Relaxed structures from a DFT study of the etch step (*Si)CF3 + HF(g) → *SiF + CHF3(g) (HF breaking the last C-Si back bond; once the site has reacted with 2 F2; C in place of the reacting Si atom) on Si(100)-(2×1), with one F on each dimer atom

They can include metastable forms, forms that only their symmetry keeps from distorting, and reference structures, such as a clean host or a free molecule. Many lattices were held, and may come from another functional. Learned potentials proposed many of the starting structures, and made any amorphous part.

A slab (1 C, 13 F, 17 H and 55 Si atoms), relaxed in r2SCAN+rVV10 with the first 32 atoms held:
86
Lattice="10.8715 0 0 0 10.8715 0 0 0 25" pbc="T T F"
H 0.81 0.81 6
H 6.24 0.8 6
H 1.91 1.91 6
H 7.35 1.91 6
H 3.52 3.52 6
H 8.96 3.52 6
H 4.63 4.63 6
H 10.07 4.63 6
H 0.8 6.24 6
H 6.24 6.24 6
H 1.91 7.35 6
H 7.35 7.35 6
H 3.52 8.96 6
H 8.96 8.96 6
H 4.63 10.07 6
H 10.07 10.07 6
Si 0 0 6.93
Si 5.44 0 6.93
Si 2.72 2.72 6.93
Si 8.15 2.72 6.93
Si 0 5.44 6.93
Si 5.44 5.44 6.93
Si 2.72 8.15 6.93
Si 8.15 8.15 6.93
Si 4.08 1.36 8.29
Si 9.51 1.36 8.29
Si 1.36 4.08 8.29
Si 6.79 4.08 8.29
Si 4.08 6.79 8.29
Si 9.51 6.79 8.29
Si 1.36 9.51 8.29
Si 6.79 9.51 8.29
Si 8.131 0.018 9.646
Si 0 2.725 9.646
Si 8.175 5.412 9.618
Si 2.7 5.451 9.645
Si 0.022 8.125 9.644
Si 5.414 8.17 9.639
Si 2.725 0.006 9.673
Si 5.444 2.699 9.651
Si 4.077 4.089 10.948
Si 6.834 6.811 10.898
Si 9.529 9.52 10.923
Si 1.39 1.424 11.016
Si 9.488 4.048 11.018
Si 6.774 1.35 11.07
Si 1.353 6.77 11.071
Si 4.061 9.491 11.064
Si 5.498 5.437 12.202
Si 8.159 8.17 12.25
Si 0.018 10.863 12.263
Si 8.154 2.707 12.438
Si 2.732 2.845 12.401
Si 10.804 5.409 12.405
Si 2.714 8.118 12.472
Si 5.395 10.862 12.452
Si 9.497 1.223 13.7
Si 6.771 4.148 13.703
Si 4.262 6.767 13.658
Si 9.449 6.841 13.701
Si 1.3 9.533 13.733
Si 6.833 9.461 13.707
Si 3.989 1.391 13.757
Si 1.145 3.964 13.808
F 3.639 5.597 14.584
Si 0.383 2.065 14.95
Si 7.673 5.943 14.935
Si 5.987 7.674 14.935
Si 10.353 8.633 14.912
Si 8.629 10.314 14.923
Si 2.183 0.449 14.96
Si 5.447 2.719 15.02
F 1.455 4.881 15.095
F 6.48 1.728 15.735
F 2.626 7.748 16.048
F 4.691 3.495 16.185
F 8.062 5.529 16.433
F 5.562 8.037 16.442
F 10.673 8.28 16.44
F 2.585 0.074 16.464
F 0.001 2.468 16.453
F 8.316 10.646 16.455
H 3.629 6.384 17.138
C 2.786 7.071 17.226
F 1.657 6.417 17.478
F 2.989 7.975 18.18

A slab (1 C, 13 F, 17 H and 55 Si atoms), relaxed in r2SCAN+rVV10 with the first 32 atoms held:
86
Lattice="10.8715 0 0 0 10.8715 0 0 0 25" pbc="T T F"
H 0.81 0.81 6
H 6.24 0.8 6
H 1.91 1.91 6
H 7.35 1.91 6
H 3.52 3.52 6
H 8.96 3.52 6
H 4.63 4.63 6
H 10.07 4.63 6
H 0.8 6.24 6
H 6.24 6.24 6
H 1.91 7.35 6
H 7.35 7.35 6
H 3.52 8.96 6
H 8.96 8.96 6
H 4.63 10.07 6
H 10.07 10.07 6
Si 0 0 6.93
Si 5.44 0 6.93
Si 2.72 2.72 6.93
Si 8.15 2.72 6.93
Si 0 5.44 6.93
Si 5.44 5.44 6.93
Si 2.72 8.15 6.93
Si 8.15 8.15 6.93
Si 4.08 1.36 8.29
Si 9.51 1.36 8.29
Si 1.36 4.08 8.29
Si 6.79 4.08 8.29
Si 4.08 6.79 8.29
Si 9.51 6.79 8.29
Si 1.36 9.51 8.29
Si 6.79 9.51 8.29
Si 8.13 0.023 9.644
Si 10.868 2.727 9.647
Si 8.181 5.409 9.617
Si 2.699 5.452 9.648
Si 0.019 8.123 9.644
Si 5.413 8.166 9.638
Si 2.727 0.005 9.674
Si 5.445 2.699 9.652
Si 4.091 4.101 10.949
Si 6.846 6.814 10.891
Si 9.528 9.524 10.918
Si 1.389 1.428 11.014
Si 9.487 4.047 11.027
Si 6.782 1.358 11.073
Si 1.335 6.757 11.075
Si 4.058 9.48 11.063
Si 5.545 5.42 12.203
Si 8.149 8.186 12.244
Si 0.02 10.862 12.257
Si 2.737 2.854 12.389
Si 10.781 5.41 12.431
Si 5.398 10.86 12.434
Si 8.161 2.711 12.458
Si 2.707 8.095 12.465
Si 4.252 6.719 13.625
Si 9.509 1.222 13.705
Si 3.988 1.392 13.719
Si 9.41 6.853 13.703
Si 1.289 9.51 13.72
Si 6.813 9.459 13.711
Si 1.187 3.995 13.818
Si 6.788 4.138 13.756
F 3.634 5.448 14.44
Si 2.211 0.424 14.918
Si 0.436 2.046 14.911
Si 5.929 7.672 14.938
Si 10.335 8.631 14.914
Si 8.621 10.317 14.929
Si 5.453 2.663 15.021
Si 7.642 5.977 14.971
F 1.547 6.434 15.272
C 1.295 5.107 15.451
F 6.405 1.554 15.667
F 0.015 5.075 15.948
F 8.569 3.122 16.017
F 4.733 3.409 16.224
F 2.61 0.067 16.428
F 2.093 4.668 16.423
F 5.498 8.086 16.425
F 10.674 8.289 16.442
F 0.108 2.352 16.478
F 8.031 5.734 16.503
F 8.336 10.659 16.466
H 9.313 3.019 16.574

A slab (1 C, 13 F, 17 H and 55 Si atoms), relaxed in r2SCAN+rVV10 with the first 32 atoms held:
86
Lattice="10.8715 0 0 0 10.8715 0 0 0 25" pbc="T T F"
H 0.81 0.81 6
H 6.24 0.8 6
H 1.91 1.91 6
H 7.35 1.91 6
H 3.52 3.52 6
H 8.96 3.52 6
H 4.63 4.63 6
H 10.07 4.63 6
H 0.8 6.24 6
H 6.24 6.24 6
H 1.91 7.35 6
H 7.35 7.35 6
H 3.52 8.96 6
H 8.96 8.96 6
H 4.63 10.07 6
H 10.07 10.07 6
Si 0 0 6.93
Si 5.44 0 6.93
Si 2.72 2.72 6.93
Si 8.15 2.72 6.93
Si 0 5.44 6.93
Si 5.44 5.44 6.93
Si 2.72 8.15 6.93
Si 8.15 8.15 6.93
Si 4.08 1.36 8.29
Si 9.51 1.36 8.29
Si 1.36 4.08 8.29
Si 6.79 4.08 8.29
Si 4.08 6.79 8.29
Si 9.51 6.79 8.29
Si 1.36 9.51 8.29
Si 6.79 9.51 8.29
Si 8.132 0.02 9.642
Si 10.866 2.729 9.646
Si 8.18 5.412 9.618
Si 2.7 5.452 9.647
Si 0.019 8.121 9.645
Si 5.414 8.165 9.64
Si 2.729 0.006 9.672
Si 5.444 2.699 9.652
Si 4.089 4.101 10.95
Si 6.845 6.814 10.898
Si 9.529 9.523 10.919
Si 1.392 1.431 11.007
Si 9.487 4.053 11.027
Si 6.783 1.353 11.069
Si 1.335 6.754 11.076
Si 4.057 9.48 11.063
Si 5.546 5.414 12.208
Si 0.032 10.859 12.246
Si 8.151 8.188 12.252
Si 8.162 2.707 12.448
Si 2.728 2.859 12.387
Si 10.783 5.409 12.438
Si 5.401 10.857 12.433
Si 2.707 8.093 12.463
Si 4.251 6.718 13.626
Si 9.533 1.232 13.683
Si 3.975 1.383 13.702
Si 9.407 6.85 13.712
Si 1.286 9.505 13.718
Si 6.808 9.456 13.723
Si 1.181 3.991 13.833
Si 6.784 4.115 13.758
F 3.617 5.454 14.436
Si 2.203 0.421 14.908
Si 0.435 2.047 14.944
Si 5.933 7.657 14.948
Si 10.33 8.634 14.922
Si 8.63 10.34 14.901
Si 5.397 2.677 15.016
Si 7.642 5.952 14.971
F 1.526 6.443 15.267
C 1.278 5.113 15.459
F 6.286 1.572 15.772
F 0 5.074 15.943
F 8.48 2.918 16.068
F 4.651 3.473 16.169
F 2.623 0.058 16.411
F 2.078 4.691 16.435
F 5.511 8.065 16.439
F 8.352 10.814 16.422
H 8.244 2.145 16.531
F 0.179 2.299 16.505
F 8.032 5.66 16.493
F 10.666 8.309 16.453

A slab (1 C, 13 F, 17 H and 55 Si atoms), relaxed in r2SCAN+rVV10 with the first 32 atoms held:
86
Lattice="10.8715 0 0 0 10.8715 0 0 0 25" pbc="T T F"
H 0.81 0.81 6
H 6.24 0.8 6
H 1.91 1.91 6
H 7.35 1.91 6
H 3.52 3.52 6
H 8.96 3.52 6
H 4.63 4.63 6
H 10.07 4.63 6
H 0.8 6.24 6
H 6.24 6.24 6
H 1.91 7.35 6
H 7.35 7.35 6
H 3.52 8.96 6
H 8.96 8.96 6
H 4.63 10.07 6
H 10.07 10.07 6
Si 0 0 6.93
Si 5.44 0 6.93
Si 2.72 2.72 6.93
Si 8.15 2.72 6.93
Si 0 5.44 6.93
Si 5.44 5.44 6.93
Si 2.72 8.15 6.93
Si 8.15 8.15 6.93
Si 4.08 1.36 8.29
Si 9.51 1.36 8.29
Si 1.36 4.08 8.29
Si 6.79 4.08 8.29
Si 4.08 6.79 8.29
Si 9.51 6.79 8.29
Si 1.36 9.51 8.29
Si 6.79 9.51 8.29
Si 8.125 0.02 9.642
Si 0.006 2.726 9.646
Si 8.185 5.408 9.613
Si 0.02 8.12 9.647
Si 5.41 8.177 9.635
Si 2.726 0.008 9.676
Si 5.441 2.698 9.656
Si 2.698 5.448 9.65
Si 6.849 6.824 10.871
Si 9.522 9.524 10.914
Si 1.396 1.432 11.025
Si 9.499 4.048 11.019
Si 4.075 4.087 10.959
Si 6.77 1.346 11.075
Si 1.338 6.752 11.08
Si 4.056 9.489 11.069
Si 5.53 5.444 12.165
Si 8.148 8.181 12.242
Si 0.01 10.869 12.243
Si 8.173 2.696 12.426
Si 2.742 2.84 12.435
Si 10.792 5.396 12.44
Si 2.706 8.103 12.464
Si 5.386 10.863 12.464
Si 4.256 6.725 13.622
Si 9.515 1.225 13.703
Si 6.8 4.157 13.667
Si 9.422 6.856 13.696
Si 6.81 9.443 13.714
Si 1.283 9.533 13.695
Si 3.987 1.382 13.803
Si 1.183 3.984 13.86
F 3.642 5.435 14.414
Si 7.658 5.945 14.938
Si 5.944 7.646 14.949
Si 10.343 8.641 14.901
Si 8.618 10.315 14.92
Si 2.174 0.405 14.981
Si 0.396 2.06 14.994
Si 5.506 2.725 14.986
F 1.534 6.509 15.123
C 1.3 5.194 15.426
F 6.541 1.74 15.704
F 0.038 5.18 15.941
F 4.834 3.559 16.189
F 2.125 4.878 16.426
F 8.043 5.522 16.434
F 5.523 8.041 16.442
F 10.687 8.296 16.427
F 2.553 10.661 16.406
F 10.791 2.395 16.482
F 8.306 10.646 16.453
H 3.357 2.985 17.012
F 2.706 2.321 17.057

A slab (1 C, 13 F, 17 H and 55 Si atoms), relaxed in r2SCAN+rVV10 with the first 32 atoms held:
86
Lattice="10.8715 0 0 0 10.8715 0 0 0 25" pbc="T T F"
H 0.81 0.81 6
H 6.24 0.8 6
H 1.91 1.91 6
H 7.35 1.91 6
H 3.52 3.52 6
H 8.96 3.52 6
H 4.63 4.63 6
H 10.07 4.63 6
H 0.8 6.24 6
H 6.24 6.24 6
H 1.91 7.35 6
H 7.35 7.35 6
H 3.52 8.96 6
H 8.96 8.96 6
H 4.63 10.07 6
H 10.07 10.07 6
Si 0 0 6.93
Si 5.44 0 6.93
Si 2.72 2.72 6.93
Si 8.15 2.72 6.93
Si 0 5.44 6.93
Si 5.44 5.44 6.93
Si 2.72 8.15 6.93
Si 8.15 8.15 6.93
Si 4.08 1.36 8.29
Si 9.51 1.36 8.29
Si 1.36 4.08 8.29
Si 6.79 4.08 8.29
Si 4.08 6.79 8.29
Si 9.51 6.79 8.29
Si 1.36 9.51 8.29
Si 6.79 9.51 8.29
Si 8.125 0.02 9.642
Si 0.007 2.725 9.645
Si 8.185 5.408 9.612
Si 0.02 8.12 9.647
Si 5.409 8.177 9.634
Si 2.726 0.008 9.676
Si 5.441 2.698 9.656
Si 2.698 5.448 9.65
Si 6.849 6.825 10.87
Si 9.523 9.524 10.914
Si 1.397 1.432 11.025
Si 9.5 4.048 11.017
Si 4.076 4.088 10.959
Si 6.77 1.345 11.075
Si 1.339 6.753 11.08
Si 4.056 9.488 11.069
Si 5.53 5.445 12.165
Si 8.148 8.181 12.24
Si 0.012 10.869 12.243
Si 8.174 2.697 12.424
Si 2.742 2.841 12.435
Si 10.793 5.396 12.438
Si 2.707 8.103 12.465
Si 5.386 10.862 12.464
Si 4.258 6.725 13.624
Si 9.516 1.226 13.701
Si 6.804 4.159 13.663
Si 9.424 6.856 13.694
Si 6.812 9.444 13.715
Si 1.285 9.535 13.697
Si 3.988 1.383 13.801
Si 1.184 3.985 13.86
F 3.646 5.437 14.42
Si 7.662 5.946 14.937
Si 5.948 7.647 14.948
Si 10.345 8.641 14.9
Si 8.621 10.315 14.918
Si 2.175 0.409 14.982
Si 0.394 2.062 14.993
Si 5.514 2.722 14.978
F 1.531 6.515 15.111
C 1.299 5.201 15.423
F 6.554 1.731 15.682
F 0.036 5.189 15.936
F 4.853 3.549 16.193
F 2.122 4.895 16.427
F 8.047 5.521 16.432
F 5.527 8.04 16.443
F 10.686 8.294 16.426
F 2.557 10.669 16.408
F 10.786 2.399 16.48
F 8.311 10.645 16.452
F 2.697 2.34 17.006
H 3.373 2.981 16.965
